Relaxed surfaces of BiFeO3 (P4mm)

Miller indices refer to the conventional cell with roughly a = 3.7 Å, c = 4.8 Å. A slab's termination, or an adsorbate's site, needn't be the most stable one. Unless it was free, the lattice is the bulk crystal's, which may come from another functional.

A (212) slab (16 Bi, 16 Fe and 48 O atoms), relaxed in r2SCAN+U with the first 30 atoms held:
80
Lattice="8.85 0 0 -3.6684 10.9663 0 0 0 25.071" pbc="T T F"
Bi 6.247 2.08 10.838
Bi -0.013 7.563 10.838
O 3.95 1.983 10.927
O -2.309 7.466 10.927
O 5.168 4.637 11.008
O -1.091 10.12 11.008
Fe 0.439 4.289 11.33
Fe 3.029 9.772 11.33
O 2.385 3.985 11.61
O 4.976 9.469 11.61
Bi 0.526 0.601 12.205
Bi 3.117 6.084 12.205
O 7.079 0.504 12.294
O 0.82 5.988 12.294
O -0.552 3.158 12.375
O 2.038 8.641 12.375
Fe 3.568 2.81 12.696
Fe -2.691 8.294 12.696
O 5.515 2.507 12.977
O -0.745 7.99 12.977
Bi 6.247 4.605 13.571
Bi -0.013 10.088 13.571
O 2.577 1.679 13.741
O 3.95 4.509 13.66
O 5.168 7.162 13.741
O -2.309 9.992 13.66
Fe 6.698 1.332 14.063
Fe 0.439 6.815 14.063
O -0.206 1.028 14.343
O 2.385 6.511 14.343
O 2.152 7.879 7.135
O -0.514 2.411 7.175
Fe 6.694 3.076 7.47
Fe 0.474 8.541 7.586
O 6.681 4.728 8.202
Bi 0.068 5.421 8.226
O 0.458 10.322 8.179
Bi 2.616 10.803 8.212
O 5.531 1.945 8.27
O -0.798 7.389 8.364
Fe 0.467 1.805 8.639
Fe 3.053 7.29 8.603
O 2.298 1.441 8.893
O 4.896 6.915 8.907
O 8.162 0.651 9.515
O 0.788 3.478 9.533
O 1.891 6.085 9.473
O 3.375 8.973 9.527
Bi 3.086 3.465 9.57
Bi 5.696 8.927 9.558
Fe 3.507 0.231 9.82
Fe 6.101 5.716 9.834
O 5.515 0.026 10.242
O -0.759 5.477 10.247
O 6.988 3.045 15.018
O 0.762 8.565 14.989
Bi 0.488 3.172 15.296
Bi 3.155 8.61 15.272
O 5.881 0.28 15.365
O -0.406 5.821 15.374
Fe 3.536 5.336 15.454
Fe -2.77 10.797 15.465
O 5.487 5.044 15.623
O -0.818 10.429 15.649
Bi 3.402 1.83 16.14
O 2.579 3.943 16.214
Bi 6.056 7.24 16.251
O 5.05 9.504 16.266
O 1.311 1.478 16.468
O 3.896 6.955 16.5
Fe 0.356 9.43 16.739
Fe 6.544 3.908 16.84
O -0.417 3.707 17.162
O 2.068 9.032 17.162
O -0.673 8.045 17.375
Bi 6.283 0.486 17.493
O 5.53 2.483 17.48
Bi 0.005 5.956 17.538
O 4.231 0.06 17.7
O 6.784 5.702 17.78

A (100) slab (6 Bi, 6 Fe and 18 O atoms), relaxed in r2SCAN+U with the first 14 atoms held:
30
Lattice="4.7884 0 0 0 7.4427 0 0 0 25.6241" pbc="T T F"
Bi 0.023 0 10.951
O 1.376 1.861 10.951
Bi 0.023 3.721 10.951
O 1.376 5.582 10.951
O 1.376 0 12.812
Fe 2.082 1.861 12.812
O 3.913 1.861 12.812
O 1.376 3.721 12.812
Fe 2.082 5.582 12.812
O 3.913 5.582 12.812
Bi 0.023 0 14.673
O 1.376 1.861 14.673
Bi 0.023 3.721 14.673
O 1.376 5.582 14.673
O 1.379 5.743 7.154
Bi 4.601 7.033 7.497
Fe 1.979 5.469 8.935
O 1.296 0.099 8.989
O 3.846 5.816 9.041
O 1.468 3.654 9.13
Fe 2.094 1.894 9.194
O 3.869 1.617 9.251
O 3.869 1.617 16.374
Fe 2.094 1.894 16.43
O 1.468 3.654 16.494
O 1.296 0.099 16.635
O 3.846 5.816 16.583
Fe 1.979 5.469 16.689
Bi 4.601 7.033 18.127
O 1.379 5.743 18.47

A (201) slab (12 Bi, 12 Fe and 36 O atoms), relaxed in r2SCAN+U with the first 24 atoms held:
60
Lattice="7.4427 0 0 3.7214 10.2744 0 0 0 24.8661" pbc="T T F"
O 1.861 4.398 10.699
O 5.582 4.398 10.699
O 3.721 9.535 10.699
O 7.443 9.535 10.699
Fe 5.582 10.193 10.954
Fe 9.303 10.193 10.954
O 1.861 1.625 11.617
O 5.582 1.625 11.617
Bi 3.721 7.6 11.943
Bi 7.443 7.6 11.943
O 3.721 3.724 12.433
O 7.443 3.724 12.433
O 5.582 8.861 12.433
O 9.303 8.861 12.433
Fe 1.861 4.382 12.689
Fe 5.582 4.382 12.689
O 5.582 6.089 13.352
O 9.303 6.089 13.352
Bi 3.721 1.789 13.677
Bi 7.443 1.789 13.677
O 1.861 3.05 14.167
O 5.582 3.05 14.167
O 3.721 8.187 14.167
O 7.443 8.187 14.167
O 3.721 0.662 7.208
O 7.443 0.662 7.208
Fe 1.861 1.208 7.587
Fe 5.582 1.208 7.587
O 1.861 2.759 8.51
O 5.582 2.759 8.51
Bi 3.721 8.87 8.583
Bi 7.443 8.87 8.583
O 3.721 5.148 8.857
O 7.443 5.148 8.857
O 5.582 10.092 8.953
O 9.303 10.092 8.953
Fe 5.582 5.593 9.211
Fe 9.303 5.593 9.211
O 5.582 7.44 9.538
O 9.303 7.44 9.538
Bi 3.721 3.13 10.047
Bi 7.443 3.13 10.047
Fe 5.582 8.747 14.537
Fe 9.303 8.747 14.537
O 1.861 0.216 15.229
O 5.582 0.216 15.229
Bi 3.721 6.227 15.534
Bi 7.443 6.227 15.534
O 3.721 2.382 15.901
O 7.443 2.382 15.901
O 5.582 7.546 16.036
O 9.303 7.546 16.036
Fe 1.861 3.087 16.21
Fe 5.582 3.087 16.21
O 1.861 4.869 16.444
O 5.582 4.869 16.444
Bi 3.721 0.556 16.996
Bi 7.443 0.556 16.996
O 1.861 1.645 17.635
O 5.582 1.645 17.635

A (111) slab (10 Bi, 10 Fe and 30 O atoms), relaxed in r2SCAN+U with the first 14 atoms held:
50
Lattice="5.2628 0 0 0 10.9275 0 0 0 24.9993" pbc="T T F"
Bi 0 1.682 10.851
Bi 2.631 7.146 10.851
Fe 2.631 3.486 11.842
Fe 0 8.95 11.842
O 1.316 2.234 12.656
O 3.947 2.234 12.656
O 2.631 5.091 12.724
O 1.316 7.698 12.656
O 3.947 7.698 12.656
O 0 10.555 12.724
Bi 2.631 0.415 13.157
Bi 0 5.879 13.157
Fe 0 2.219 14.148
Fe 2.631 7.683 14.148
Fe 0 0.374 7.58
Fe 2.631 5.837 7.581
O 1.314 4.663 7.912
O 3.948 4.663 7.912
O 1.317 10.127 7.912
O 3.946 10.127 7.912
O 0 1.98 8.34
O 2.631 7.443 8.34
Bi 2.631 2.77 8.649
Bi 0 8.234 8.649
Fe 0 4.685 9.301
Fe 2.631 10.149 9.301
O 2.631 0.914 10.13
O 0 6.378 10.129
O 1.321 3.488 10.307
O 3.942 3.488 10.307
O 1.31 8.952 10.307
O 3.953 8.952 10.307
O 1.348 1.002 14.909
O 3.914 1.002 14.909
O 1.283 6.466 14.909
O 3.98 6.466 14.909
O 0 3.641 15.353
O 2.631 9.104 15.353
Bi 2.631 4.605 15.703
Bi 0 10.069 15.703
Fe 2.631 1.06 16.432
Fe 0 6.524 16.432
O 2.631 2.769 17.094
O 0 8.233 17.094
O 1.274 5.253 17.276
O 3.989 5.253 17.276
O 1.358 10.717 17.276
O 3.905 10.717 17.276
Bi 0 3.568 17.509
Bi 2.631 9.032 17.509
